Relaxed crystal structures

NiPt2 (Immm), relaxed in r2SCAN:
{"group": "Immm", "cell": {"a": 2.729, "b": 3.715, "c": 8.269}, "sites": [["Ni", "2a", 0, 0, 0], ["Pt", "4i", 0, 0, 0.3398]]}

NiCu2 (Immm), relaxed in r2SCAN:
{"group": "Immm", "cell": {"a": 2.494, "b": 3.54, "c": 7.495}, "sites": [["Ni", "2a", 0, 0, 0], ["Cu", "4i", 0, 0, 0.3345]]}

CoPt2 (Immm), relaxed in r2SCAN:
{"group": "Immm", "cell": {"a": 2.708, "b": 3.774, "c": 8.272}, "sites": [["Co", "2a", 0, 0, 0], ["Pt", "4i", 0, 0, 0.3391]]}

NiPd2 (Immm), relaxed in PBEsol:
{"group": "Immm", "cell": {"a": 2.694, "b": 3.664, "c": 8.107}, "sites": [["Ni", "2a", 0, 0, 0], ["Pd", "4i", 0, 0, 0.3382]]}

NiPd2 (P4/mmm), relaxed in r2SCAN:
{"group": "P4/mmm", "cell": {"a": 2.729, "c": 10.971}, "sites": [["Pd", "1a", 0, 0, 0], ["Ni", "2h", 0.5, 0.5, 0.1602], ["Pd", "2g", 0, 0, 0.3151], ["Pd", "1d", 0.5, 0.5, 0.5]]}
